Relaxed structures: Ti2ZnSb3

In Ti2ZnSb3, every Zn atom was replaced by Li, Ga or In. Each began in the structure of Ti2ZnSb3, and the atoms and the lattice relaxed within its symmetry.

Ti2ZnSb3 (P-4m2), relaxed in LAK (VASP):
{"group": "P-4m2", "cell": {"a": 3.879, "c": 8.377}, "sites": [["Sb", "1b", 0.5, 0.5, 0], ["Sb", "2g", 0, 0.5, 0.6254], ["Ti", "2g", 0, 0.5, 0.2644], ["Zn", "1a", 0, 0, 0]]}

Ti2ZnSb3 (P-4m2), relaxed in OFR2 (VASP):
{"group": "P-4m2", "cell": {"a": 3.804, "c": 8.217}, "sites": [["Sb", "1b", 0.5, 0.5, 0], ["Sb", "2g", 0, 0.5, 0.6254], ["Ti", "2g", 0, 0.5, 0.2639], ["Zn", "1a", 0, 0, 0]]}

Ti2LiSb3 (P-4m2), relaxed in PBEsol (our DFT code):
{"group": "P-4m2", "cell": {"a": 3.816, "c": 8.103}, "sites": [["Li", "1a", 0, 0, 0], ["Sb", "1b", 0.5, 0.5, 0], ["Sb", "2g", 0, 0.5, 0.6333], ["Ti", "2g", 0, 0.5, 0.2706]]}

Ti2LiSb3 (P-4m2), relaxed in LAK (VASP):
{"group": "P-4m2", "cell": {"a": 3.906, "c": 8.256}, "sites": [["Li", "1a", 0, 0, 0], ["Sb", "1b", 0.5, 0.5, 0], ["Sb", "2g", 0, 0.5, 0.6331], ["Ti", "2g", 0, 0.5, 0.2696]]}

Ti2LiSb3 (P-4m2), relaxed in OFR2 (VASP):
{"group": "P-4m2", "cell": {"a": 3.84, "c": 8.118}, "sites": [["Li", "1a", 0, 0, 0], ["Sb", "1b", 0.5, 0.5, 0], ["Sb", "2g", 0, 0.5, 0.6335], ["Ti", "2g", 0, 0.5, 0.271]]}

Ti2GaSb3 (P-4m2), relaxed in PBEsol (our DFT code):
{"group": "P-4m2", "cell": {"a": 3.788, "c": 8.244}, "sites": [["Ga", "1a", 0, 0, 0], ["Sb", "1b", 0.5, 0.5, 0], ["Sb", "2g", 0, 0.5, 0.6166], ["Ti", "2g", 0, 0.5, 0.2581]]}

Ti2GaSb3 (P-4m2), relaxed in LAK (VASP):
{"group": "P-4m2", "cell": {"a": 3.865, "c": 8.444}, "sites": [["Ga", "1a", 0, 0, 0], ["Sb", "1b", 0.5, 0.5, 0], ["Sb", "2g", 0, 0.5, 0.6165], ["Ti", "2g", 0, 0.5, 0.2579]]}

Ti2GaSb3 (P-4m2), relaxed in OFR2 (VASP):
{"group": "P-4m2", "cell": {"a": 3.798, "c": 8.283}, "sites": [["Ga", "1a", 0, 0, 0], ["Sb", "1b", 0.5, 0.5, 0], ["Sb", "2g", 0, 0.5, 0.6171], ["Ti", "2g", 0, 0.5, 0.2586]]}

Ti2InSb3 (P-4m2), relaxed in PBEsol (our DFT code):
{"group": "P-4m2", "cell": {"a": 3.921, "c": 8.279}, "sites": [["In", "1a", 0, 0, 0], ["Sb", "1b", 0.5, 0.5, 0], ["Sb", "2g", 0, 0.5, 0.6183], ["Ti", "2g", 0, 0.5, 0.2663]]}

Ti2InSb3 (P-4m2), relaxed in LAK (VASP):
{"group": "P-4m2", "cell": {"a": 4.008, "c": 8.511}, "sites": [["In", "1a", 0, 0, 0], ["Sb", "1b", 0.5, 0.5, 0], ["Sb", "2g", 0, 0.5, 0.6174], ["Ti", "2g", 0, 0.5, 0.2673]]}

Ti2InSb3 (P-4m2), relaxed in OFR2 (VASP):
{"group": "P-4m2", "cell": {"a": 3.932, "c": 8.327}, "sites": [["In", "1a", 0, 0, 0], ["Sb", "1b", 0.5, 0.5, 0], ["Sb", "2g", 0, 0.5, 0.6184], ["Ti", "2g", 0, 0.5, 0.2674]]}

Ti2LiSb3 (P-4m2), held on the lattice of Ti2ZnSb3, relaxed in r2SCAN (our DFT code):
{"group": "P-4m2", "cell": {"a": 3.827, "c": 8.274}, "sites": [["Li", "1a", 0, 0, 0], ["Sb", "1b", 0.5, 0.5, 0], ["Sb", "2g", 0, 0.5, 0.6314], ["Ti", "2g", 0, 0.5, 0.2698]]}

Ti2LiSb3 (P-4m2), held on the lattice of Ti2ZnSb3, relaxed in PBEsol (our DFT code):
{"group": "P-4m2", "cell": {"a": 3.789, "c": 8.179}, "sites": [["Li", "1a", 0, 0, 0], ["Sb", "1b", 0.5, 0.5, 0], ["Sb", "2g", 0, 0.5, 0.6315], ["Ti", "2g", 0, 0.5, 0.2696]]}

Ti2LiSb3 (P-4m2), held on the lattice of Ti2ZnSb3, relaxed in LAK (VASP):
{"group": "P-4m2", "cell": {"a": 3.879, "c": 8.376}, "sites": [["Li", "1a", 0, 0, 0], ["Sb", "1b", 0.5, 0.5, 0], ["Sb", "2g", 0, 0.5, 0.6314], ["Ti", "2g", 0, 0.5, 0.2686]]}

Ti2LiSb3 (P-4m2), held on the lattice of Ti2ZnSb3, relaxed in OFR2 (VASP):
{"group": "P-4m2", "cell": {"a": 3.804, "c": 8.218}, "sites": [["Li", "1a", 0, 0, 0], ["Sb", "1b", 0.5, 0.5, 0], ["Sb", "2g", 0, 0.5, 0.6315], ["Ti", "2g", 0, 0.5, 0.2698]]}
